Relaxed structures: Pnma BaCu2S2(001) on P-4m2 AlInAs2(100) [zincblende (110)]

2 cells of BaCu2S2(001) on 3 of AlInAs2(100), with [010] along [010]; the film is strained by +3.4% and −3.7% in the plane and +0.7% along its normal. The learned potential PET-MAD placed the film on the substrate, for up to three pairs of terminations. DFT then relaxed up to 6 Å on each side of the interface, with the rest of the substrate held and the rest of the film rigid, and the same atoms of each slab alone.

The interface (18 Al, 36 As, 20 Ba, 40 Cu, 18 In and 40 S atoms), relaxed in r2SCAN+rVV10:
172
Lattice="4.1398 0 0 0 17.6946 0 0 0 64" pbc="T T F"
As 2.068 4.077 7.223
As 2.068 9.975 7.223
As 2.068 15.873 7.223
In 4.138 5.458 7.877
In 4.138 11.357 7.877
In 4.138 17.255 7.877
Al 2.072 2.947 9.404
Al 2.072 8.846 9.404
Al 2.072 14.744 9.404
As 0.001 1.599 9.469
As 0.001 7.498 9.469
As 0.001 13.396 9.469
As 2.074 4.267 11.526
As 2.074 10.165 11.526
As 2.074 16.063 11.526
In 0.004 5.884 11.565
In 0.004 11.782 11.565
In 0.004 17.68 11.565
As 0 1.601 13.61
Al 2.07 2.949 13.61
As 0 7.499 13.61
Al 2.07 8.847 13.61
As 0 13.397 13.61
Al 2.07 14.745 13.61
In 0 0 15.68
As 2.07 4.297 15.68
In 0 5.898 15.68
As 2.07 10.195 15.68
In 0 11.796 15.68
As 2.07 16.094 15.68
As 0 1.601 17.75
Al 2.07 2.949 17.75
As 0 7.499 17.75
Al 2.07 8.847 17.75
As 0 13.397 17.75
Al 2.07 14.745 17.75
In 0 0 19.82
As 2.07 4.297 19.82
In 0 5.898 19.82
As 2.07 10.195 19.82
In 0 11.796 19.82
As 2.07 16.094 19.82
As 0 1.601 21.89
Al 2.07 2.949 21.89
As 0 7.499 21.89
Al 2.07 8.847 21.89
As 0 13.397 21.89
Al 2.07 14.745 21.89
In 0 0 23.959
As 2.07 4.297 23.959
In 0 5.898 23.959
As 2.07 10.195 23.959
In 0 11.796 23.959
As 2.07 16.094 23.959
As 0.004 1.6 26.035
Al 2.084 2.955 25.979
As 0.011 7.548 26.034
Al 2.074 8.869 26.044
Al 2.055 14.67 26.002
As 4.129 13.298 26.104
As 2.185 4.518 27.862
As 1.984 16.049 28.026
In 4.059 17.622 28.067
In 0.117 6.076 28.193
As 2.038 10.049 28.231
In 4.089 11.663 28.212
Al 2.217 3.066 29.762
As 0.178 1.722 29.94
Al 1.732 14.726 30.08
As 3.808 13.342 30.211
Al 2.219 8.702 30.332
As 0.146 7.281 30.641
S 2.287 4.441 31.567
Cu 0.196 9.498 31.743
Cu 0.903 0.502 31.824
Cu 3.239 11.861 31.917
S 1.194 15.948 31.864
Cu 3.342 2.332 32.047
Cu 0.201 5.289 32.086
S 2.259 10.004 32.53
Cu 0.413 13.852 32.49
Cu 1.269 3.187 33.268
S 2.296 1.118 33.564
Cu 0.23 1.054 34.314
Ba 2.397 7.143 34.509
S 0.299 4.776 34.553
S 0.393 13.292 34.615
Ba 2.549 15.749 34.587
Ba 2.446 11.446 36.032
Ba 2.444 2.801 36.258
S 0.358 8.958 36.263
S 0.356 0.082 36.36
Cu 0.382 5.386 36.764
Cu 0.384 14.057 36.818
S 2.447 6.089 37.532
S 2.447 14.936 37.532
Cu 2.444 8.41 37.562
Cu 2.444 17.258 37.562
Cu 0.376 1.037 38.425
Cu 0.376 9.884 38.425
S 0.376 3.361 38.453
S 0.376 12.208 38.453
Cu 2.446 4.134 39.208
Cu 2.446 12.981 39.208
S 2.449 0.436 39.725
S 2.449 9.284 39.725
Ba 0.376 6.761 39.802
Ba 0.376 15.608 39.802
Ba 0.375 2.341 41.378
Ba 0.375 11.189 41.378
S 2.446 4.857 41.452
S 2.446 13.704 41.452
Cu 2.446 8.563 41.971
Cu 2.446 17.41 41.971
S 0.376 7.784 42.727
S 0.376 16.631 42.727
Cu 0.375 5.461 42.756
Cu 0.375 14.308 42.756
S 2.447 1.664 43.646
Cu 2.444 3.988 43.621
S 2.447 10.511 43.646
Cu 2.444 12.835 43.621
Cu 0.376 0.887 44.399
Cu 0.376 9.735 44.399
S 0.374 4.59 44.919
S 0.374 13.437 44.919
Ba 2.445 7.111 44.999
Ba 2.445 15.959 44.999
Ba 2.447 2.682 46.571
Ba 2.447 11.53 46.571
S 0.376 0.169 46.651
S 0.376 9.016 46.651
Cu 0.378 5.306 47.17
Cu 0.378 14.153 47.17
S 2.447 6.089 47.921
S 2.447 14.936 47.921
Cu 2.444 8.41 47.951
Cu 2.444 17.258 47.951
Cu 0.376 1.037 48.814
S 0.376 3.361 48.842
Cu 0.376 9.884 48.814
S 0.376 12.208 48.842
Cu 2.446 4.134 49.597
Cu 2.446 12.981 49.597
S 2.449 0.436 50.114
S 2.449 9.284 50.114
Ba 0.376 6.761 50.191
Ba 0.376 15.608 50.191
Ba 0.377 2.363 51.74
Ba 0.377 11.211 51.74
S 2.448 4.888 51.827
S 2.448 13.735 51.827
Cu 2.446 8.531 52.327
Cu 2.446 17.378 52.327
S 0.377 7.764 53.118
S 0.377 16.611 53.118
Cu 0.38 5.418 53.169
Cu 0.38 14.266 53.169
S 2.45 1.696 53.934
S 2.45 10.544 53.934
Cu 2.445 4.028 53.994
Cu 2.445 12.876 53.994
Cu 0.378 0.792 54.683
Cu 0.378 9.639 54.683
S 0.378 4.615 55.359
S 0.378 13.462 55.359
Ba 2.446 7.158 55.46
Ba 2.446 16.006 55.46
Ba 2.453 2.453 56.768
Ba 2.453 11.301 56.768
S 0.379 0.224 56.898
S 0.379 9.071 56.898

The strained slab of Pnma BaCu2S2(001) alone (20 Ba, 40 Cu and 40 S atoms), relaxed in r2SCAN+rVV10:
100
Lattice="4.1398 0 0 0 17.6946 0 0 0 40.32" pbc="T T F"
S 2.5 5.929 7.378
Cu 0.431 5.377 7.778
Cu 2.509 3.89 8.066
Cu 2.359 17.55 8.134
S 0.313 16.579 8.184
S 0.331 9.492 8.53
Cu 2.402 10.096 8.625
Cu 0.352 14.536 8.86
S 2.497 1.909 8.993
Cu 0.442 3.075 9.252
Cu 0.344 11.422 9.451
Cu 0.312 0.634 9.86
Ba 2.46 7.069 10.436
S 0.373 13.254 10.597
S 0.383 4.774 10.716
Ba 2.421 15.858 10.771
Ba 2.453 2.804 12.103
S 0.367 0.154 12.188
Ba 2.445 11.302 12.203
S 0.381 8.925 12.36
Cu 0.381 5.286 12.907
Cu 0.378 13.934 12.89
S 2.45 6.035 13.571
Cu 2.448 8.357 13.601
S 2.45 14.883 13.571
Cu 2.448 17.204 13.601
Cu 0.38 0.984 14.463
S 0.379 3.308 14.491
Cu 0.38 9.831 14.463
S 0.379 12.155 14.491
Cu 2.45 4.081 15.246
Cu 2.45 12.928 15.246
S 2.452 0.383 15.764
Ba 0.38 6.708 15.841
S 2.452 9.23 15.764
Ba 0.38 15.555 15.841
Ba 0.379 2.288 17.416
Ba 0.379 11.136 17.416
S 2.45 4.804 17.491
S 2.45 13.651 17.491
Cu 2.449 8.51 18.009
Cu 2.449 17.357 18.009
Cu 0.379 5.407 18.794
S 0.38 7.73 18.765
Cu 0.379 14.255 18.794
S 0.38 16.578 18.765
S 2.451 1.611 19.685
Cu 2.447 3.935 19.659
S 2.451 10.458 19.685
Cu 2.447 12.782 19.659
Cu 0.38 0.834 20.438
Cu 0.38 9.681 20.438
S 0.378 4.537 20.958
Ba 2.449 7.058 21.037
S 0.378 13.384 20.958
Ba 2.449 15.905 21.037
Ba 2.45 2.629 22.609
Ba 2.45 11.476 22.609
S 0.38 0.115 22.689
S 0.38 8.963 22.689
Cu 0.381 5.252 23.208
Cu 0.381 14.1 23.208
S 2.45 6.035 23.96
Cu 2.448 8.357 23.989
S 2.45 14.883 23.96
Cu 2.448 17.204 23.989
Cu 0.38 0.984 24.852
S 0.379 3.308 24.88
Cu 0.38 9.831 24.852
S 0.379 12.155 24.88
Cu 2.45 4.081 25.635
Cu 2.45 12.928 25.635
S 2.452 0.383 26.153
Ba 0.38 6.708 26.23
S 2.452 9.23 26.153
Ba 0.38 15.555 26.23
Ba 0.381 2.31 27.778
Ba 0.381 11.157 27.778
S 2.452 4.835 27.865
S 2.452 13.682 27.865
Cu 2.449 8.478 28.365
Cu 2.449 17.325 28.365
Cu 0.383 5.365 29.208
S 0.38 7.711 29.157
Cu 0.383 14.213 29.208
S 0.38 16.558 29.157
S 2.454 1.643 29.973
Cu 2.449 3.975 30.032
S 2.454 10.49 29.973
Cu 2.449 12.822 30.032
Cu 0.382 0.739 30.721
Cu 0.382 9.586 30.721
S 0.382 4.562 31.397
S 0.382 13.409 31.397
Ba 2.449 7.105 31.498
Ba 2.449 15.953 31.498
Ba 2.457 2.4 32.806
Ba 2.457 11.247 32.806
S 0.383 0.171 32.936
S 0.383 9.018 32.936

The interface (18 Al, 36 As, 20 Ba, 40 Cu, 18 In and 40 S atoms), relaxed in r2SCAN+rVV10:
172
Lattice="4.1398 0 0 0 17.6946 0 0 0 64" pbc="T T F"
As 4.136 1.471 7.17
As 4.136 7.369 7.17
As 4.136 13.268 7.17
Al 2.066 2.555 7.913
Al 2.066 8.454 7.913
Al 2.066 14.352 7.913
In 0.002 0.035 9.402
In 0.002 5.933 9.402
In 0.002 11.831 9.402
As 2.07 4.321 9.58
As 2.07 10.22 9.58
As 2.07 16.118 9.58
As 0 1.577 11.567
Al 2.07 2.933 11.623
As 0 7.475 11.567
Al 2.07 8.831 11.623
As 0 13.373 11.567
Al 2.07 14.729 11.623
In 0 0 13.665
As 2.07 4.297 13.665
In 0 5.898 13.665
As 2.07 10.195 13.665
In 0 11.796 13.665
As 2.07 16.094 13.665
As 0 1.601 15.735
Al 2.07 2.949 15.735
As 0 7.499 15.735
Al 2.07 8.847 15.735
As 0 13.397 15.735
Al 2.07 14.745 15.735
In 0 0 17.805
As 2.07 4.297 17.805
In 0 5.898 17.805
As 2.07 10.195 17.805
In 0 11.796 17.805
As 2.07 16.094 17.805
As 0 1.601 19.875
Al 2.07 2.949 19.875
As 0 7.499 19.875
Al 2.07 8.847 19.875
As 0 13.397 19.875
Al 2.07 14.745 19.875
In 0 0 21.945
As 2.07 4.297 21.945
In 0 5.898 21.945
As 2.07 10.195 21.945
In 0 11.796 21.945
As 2.07 16.094 21.945
As 0 1.601 24.015
Al 2.07 2.949 24.015
As 0 7.499 24.015
Al 2.07 8.847 24.015
As 0 13.397 24.015
Al 2.07 14.745 24.015
As 2.094 4.439 25.913
In 0.019 17.562 26.02
In 0.014 5.985 26.106
As 2.04 10.241 26.129
As 2.084 15.978 26.124
In 4.114 11.887 26.218
Al 2.247 2.928 27.769
As 0.173 1.649 27.879
As 4.032 7.496 28.224
Al 1.955 8.849 28.192
Al 2.046 14.849 28.359
As 4.103 13.432 28.479
As 2.274 16.871 29.829
As 2.047 3.877 29.936
In 0.008 5.506 29.93
In 0.166 0.899 30.396
As 1.925 9.979 30.379
In 3.987 11.566 30.412
Cu 3.393 15.338 31.222
Cu 2.317 4.619 32.127
S 1.252 14.675 32.054
S 0.983 6.403 32.161
Cu 1.487 8.58 32.198
Cu 1.383 16.941 32.151
Cu 0.372 1.36 32.917
S 3.524 11.919 33.056
Cu 1.453 12.674 33.088
S 3.391 3.21 33.404
Cu 3.426 9.656 33.369
Cu 1.299 3.651 34.204
S 1.308 17.649 34.433
S 1.316 9.084 34.5
Ba 3.38 15.182 34.519
Ba 3.283 6.494 34.574
Ba 3.352 1.87 36.164
Ba 3.373 10.996 36.165
S 1.288 4.577 36.299
S 1.31 13.441 36.298
Cu 1.285 8.323 36.736
Cu 1.282 16.97 36.691
Cu 3.354 5.157 37.543
S 3.357 7.479 37.513
Cu 3.354 14.004 37.543
S 3.357 16.326 37.513
S 1.285 1.359 38.434
Cu 1.286 3.683 38.406
S 1.285 10.206 38.434
Cu 1.286 12.53 38.406
Cu 3.356 0.586 39.188
Cu 3.356 9.433 39.188
S 3.358 4.284 39.706
S 3.358 13.131 39.706
Ba 1.286 6.806 39.783
Ba 1.286 15.654 39.783
Ba 1.285 2.378 41.358
S 3.356 8.71 41.433
Ba 1.285 11.226 41.358
S 3.356 17.558 41.433
Cu 3.355 5.004 41.952
Cu 3.355 13.852 41.952
S 1.286 5.784 42.707
Cu 1.285 8.107 42.737
S 1.286 14.631 42.707
Cu 1.285 16.954 42.737
Cu 3.354 0.732 43.602
S 3.357 3.056 43.627
Cu 3.354 9.579 43.602
S 3.357 11.904 43.627
Cu 1.286 3.833 44.38
Cu 1.286 12.68 44.38
S 1.284 0.13 44.9
S 1.284 8.977 44.9
Ba 3.355 6.456 44.98
Ba 3.355 15.303 44.98
Ba 3.357 2.038 46.552
S 1.286 4.551 46.632
Ba 3.357 10.885 46.552
S 1.286 13.399 46.632
Cu 1.288 8.262 47.151
Cu 1.288 17.109 47.151
Cu 3.354 5.157 47.932
S 3.357 7.479 47.902
Cu 3.354 14.004 47.932
S 3.357 16.326 47.902
S 1.285 1.359 48.823
Cu 1.286 3.683 48.795
S 1.285 10.206 48.823
Cu 1.286 12.53 48.795
Cu 3.356 0.586 49.578
Cu 3.356 9.433 49.578
S 3.358 4.284 50.095
S 3.358 13.131 50.095
Ba 1.286 6.806 50.172
Ba 1.286 15.654 50.172
Ba 1.287 2.357 51.721
Ba 1.287 11.204 51.721
S 3.358 8.679 51.807
S 3.358 17.527 51.807
Cu 3.356 5.036 52.308
Cu 3.356 13.883 52.308
S 1.287 5.803 53.099
S 1.287 14.65 53.099
Cu 1.29 8.149 53.15
Cu 1.29 16.996 53.15
S 3.36 3.024 53.915
S 3.36 11.871 53.915
Cu 3.355 0.692 53.975
Cu 3.355 9.539 53.975
Cu 1.288 3.928 54.664
Cu 1.288 12.775 54.664
S 1.288 0.105 55.339
S 1.288 8.952 55.339
Ba 3.355 6.409 55.441
Ba 3.355 15.256 55.441
Ba 3.363 2.267 56.749
Ba 3.363 11.114 56.749
S 1.289 4.496 56.879
S 1.289 13.343 56.879

The interface (18 Al, 36 As, 20 Ba, 40 Cu, 18 In and 40 S atoms), relaxed in r2SCAN+rVV10:
172
Lattice="4.1398 0 0 0 17.6946 0 0 0 64" pbc="T T F"
As 2.068 4.077 7.308
As 2.068 9.975 7.308
As 2.068 15.873 7.308
In 4.138 5.458 7.963
In 4.138 11.357 7.963
In 4.138 17.255 7.963
Al 2.072 2.947 9.49
Al 2.072 8.846 9.49
Al 2.072 14.744 9.49
As 0.001 1.599 9.554
As 0.001 7.498 9.554
As 0.001 13.396 9.554
As 2.074 4.267 11.612
As 2.074 10.165 11.612
As 2.074 16.063 11.612
In 0.004 5.884 11.65
In 0.004 11.782 11.65
In 0.004 17.68 11.65
As 0 1.601 13.695
Al 2.07 2.949 13.695
As 0 7.499 13.695
Al 2.07 8.847 13.695
As 0 13.397 13.695
Al 2.07 14.745 13.695
In 0 0 15.765
As 2.07 4.297 15.765
In 0 5.898 15.765
As 2.07 10.195 15.765
In 0 11.796 15.765
As 2.07 16.094 15.765
As 0 1.601 17.835
Al 2.07 2.949 17.835
As 0 7.499 17.835
Al 2.07 8.847 17.835
As 0 13.397 17.835
Al 2.07 14.745 17.835
In 0 0 19.905
As 2.07 4.297 19.905
In 0 5.898 19.905
As 2.07 10.195 19.905
In 0 11.796 19.905
As 2.07 16.094 19.905
As 0 1.601 21.975
Al 2.07 2.949 21.975
As 0 7.499 21.975
Al 2.07 8.847 21.975
As 0 13.397 21.975
Al 2.07 14.745 21.975
In 0 0 24.045
As 2.07 4.297 24.045
In 0 5.898 24.045
As 2.07 10.195 24.045
In 0 11.796 24.045
As 2.07 16.094 24.045
Al 2.036 2.834 25.952
As 0.01 7.618 26.05
As 4.114 1.527 26.13
Al 2.079 8.938 26.198
As 0.01 13.326 26.241
Al 2.087 14.739 26.181
As 2.026 4.518 27.655
In 4.086 6.01 28.074
In 0.084 0.087 28.338
In 0.025 11.631 28.329
As 2.152 16.192 28.283
As 2.062 9.972 28.505
Al 2.243 3.039 29.435
As 0.177 1.996 30.227
Al 2.212 14.743 30.279
As 0.16 13.423 30.358
As 3.814 6.759 30.49
Al 1.709 8.11 30.47
S 1.134 9.052 32.459
Ba 2.954 11.343 32.472
Cu 0.599 14.477 32.545
Cu 2.547 16.032 32.57
Cu 0.305 5.808 32.666
S 0.459 17.009 32.76
Ba 2.445 1.709 32.863
S 2.377 5.342 33.593
Cu 2.243 7.596 33.802
S 2.634 14.05 33.758
Cu 0.384 9.114 34.778
Cu 0.429 0.165 34.926
S 0.393 2.627 34.871
S 0.585 11.454 34.884
Cu 2.465 3.449 35.519
Cu 2.644 12.204 35.575
S 2.585 8.45 35.978
Ba 0.519 14.846 36.037
Ba 0.396 5.941 36.065
S 2.527 17.352 36.061
Ba 0.482 1.584 37.708
Ba 0.482 10.431 37.708
S 2.553 4.099 37.782
S 2.553 12.947 37.782
Cu 2.552 7.806 38.301
Cu 2.552 16.653 38.301
Cu 0.481 4.703 39.086
S 0.482 7.026 39.056
Cu 0.481 13.551 39.086
S 0.482 15.873 39.056
S 2.553 0.906 39.976
Cu 2.55 3.231 39.951
S 2.553 9.754 39.976
Cu 2.55 12.078 39.951
Cu 0.483 0.13 40.729
Cu 0.483 8.977 40.729
S 0.48 3.832 41.249
S 0.48 12.68 41.249
Ba 2.551 6.354 41.329
Ba 2.551 15.201 41.329
Ba 2.553 1.925 42.901
Ba 2.553 10.772 42.901
S 0.482 8.259 42.981
S 0.482 17.106 42.981
Cu 0.484 4.548 43.5
Cu 0.484 13.396 43.5
S 2.553 5.331 44.252
Cu 2.55 7.653 44.281
S 2.553 14.179 44.252
Cu 2.55 16.5 44.281
Cu 0.482 0.28 45.144
Cu 0.482 9.127 45.144
S 0.482 2.604 45.172
S 0.482 11.451 45.172
Cu 2.553 3.377 45.927
Cu 2.553 12.224 45.927
S 2.555 8.526 46.444
S 2.555 17.373 46.444
Ba 0.483 6.003 46.521
Ba 0.483 14.851 46.521
Ba 0.482 1.584 48.097
Ba 0.482 10.431 48.097
S 2.553 4.099 48.171
S 2.553 12.947 48.171
Cu 2.552 7.806 48.69
Cu 2.552 16.653 48.69
S 0.482 7.026 49.446
S 0.482 15.873 49.446
Cu 0.481 4.703 49.475
Cu 0.481 13.551 49.475
Cu 2.55 3.231 50.34
Cu 2.55 12.078 50.34
S 2.553 0.906 50.365
S 2.553 9.754 50.365
Cu 0.483 0.13 51.118
Cu 0.483 8.977 51.118
S 0.48 3.832 51.638
S 0.48 12.68 51.638
Ba 2.551 6.354 51.718
Ba 2.551 15.201 51.718
S 0.482 8.295 53.343
S 0.482 17.142 53.343
Ba 2.552 1.869 53.351
Ba 2.552 10.716 53.351
Cu 0.484 4.58 53.816
Cu 0.484 13.427 53.816
Cu 2.547 7.791 54.545
Cu 2.547 16.638 54.545
S 2.553 5.393 54.56
S 2.553 14.241 54.56
S 0.481 2.789 55.916
S 0.481 11.636 55.916
Cu 2.55 3.561 56.045
Cu 2.55 12.408 56.045
Cu 0.485 0.625 56.443
Cu 0.485 9.473 56.443
Ba 0.482 6.251 56.679
S 2.555 8.488 56.738
Ba 0.482 15.098 56.679
S 2.555 17.336 56.738

The strained slab of Pnma BaCu2S2(001) alone (20 Ba, 40 Cu and 40 S atoms), relaxed in r2SCAN+rVV10:
100
Lattice="4.1398 0 0 0 17.6946 0 0 0 38.4" pbc="T T F"
S 0.611 8.82 7.026
S 0.49 17.621 7.077
Ba 2.57 11.186 7.237
Ba 2.537 2.285 7.267
Cu 0.442 15.342 7.538
Cu 0.22 6.633 7.575
S 2.526 14.401 8.011
S 2.424 5.571 8.071
Cu 2.503 16.742 8.282
Cu 2.271 7.884 8.424
Cu 0.186 9.208 9.234
Cu 0.421 0.343 9.332
S 0.479 11.622 9.444
S 0.463 2.768 9.453
Cu 2.533 3.375 10.229
Cu 2.547 12.169 10.25
Ba 0.445 6.013 10.645
Ba 0.477 14.852 10.622
S 2.555 17.401 10.615
S 2.583 8.568 10.656
Ba 0.491 1.607 12.302
Ba 0.491 10.454 12.302
S 2.562 4.122 12.377
S 2.562 12.97 12.377
Cu 2.562 7.828 12.896
Cu 2.562 16.676 12.896
Cu 0.491 4.726 13.681
S 0.492 7.049 13.651
Cu 0.491 13.573 13.681
S 0.492 15.896 13.651
Cu 2.56 3.254 14.546
Cu 2.56 12.101 14.546
S 2.563 0.929 14.571
S 2.563 9.777 14.571
Cu 0.492 0.153 15.324
Cu 0.492 9 15.324
S 0.49 3.855 15.844
S 0.49 12.703 15.844
Ba 2.561 6.377 15.924
Ba 2.561 15.224 15.924
Ba 2.563 1.948 17.496
Ba 2.563 10.795 17.496
S 0.492 8.281 17.576
S 0.492 17.129 17.576
Cu 0.494 4.571 18.095
Cu 0.494 13.418 18.095
S 2.563 5.354 18.846
S 2.563 14.201 18.846
Cu 2.56 7.676 18.876
Cu 2.56 16.523 18.876
Cu 0.492 0.302 19.739
Cu 0.492 9.15 19.739
S 0.491 2.627 19.767
S 0.491 11.474 19.767
Cu 2.562 3.4 20.521
Cu 2.562 12.247 20.521
S 2.565 8.549 21.039
S 2.565 17.396 21.039
Ba 0.492 6.026 21.116
Ba 0.492 14.874 21.116
Ba 0.491 1.607 22.692
Ba 0.491 10.454 22.692
S 2.562 4.122 22.766
S 2.562 12.97 22.766
Cu 2.562 7.828 23.285
Cu 2.562 16.676 23.285
S 0.492 7.049 24.04
S 0.492 15.896 24.04
Cu 0.491 4.726 24.07
Cu 0.491 13.573 24.07
Cu 2.56 3.254 24.935
Cu 2.56 12.101 24.935
S 2.563 0.929 24.96
S 2.563 9.777 24.96
Cu 0.492 0.153 25.713
Cu 0.492 9 25.713
S 0.49 3.855 26.233
S 0.49 12.703 26.233
Ba 2.561 6.377 26.313
Ba 2.561 15.224 26.313
Ba 2.562 1.891 27.946
S 0.492 8.318 27.938
Ba 2.562 10.739 27.946
S 0.492 17.165 27.938
Cu 0.494 4.603 28.411
Cu 0.494 13.45 28.411
Cu 2.557 7.814 29.14
Cu 2.557 16.661 29.14
S 2.563 5.416 29.155
S 2.563 14.263 29.155
S 0.49 2.812 30.51
S 0.49 11.659 30.51
Cu 2.56 3.583 30.64
Cu 2.56 12.431 30.64
Cu 0.495 0.648 31.037
Cu 0.495 9.496 31.037
Ba 0.492 6.274 31.274
S 2.565 8.511 31.333
Ba 0.492 15.121 31.274
S 2.565 17.359 31.333
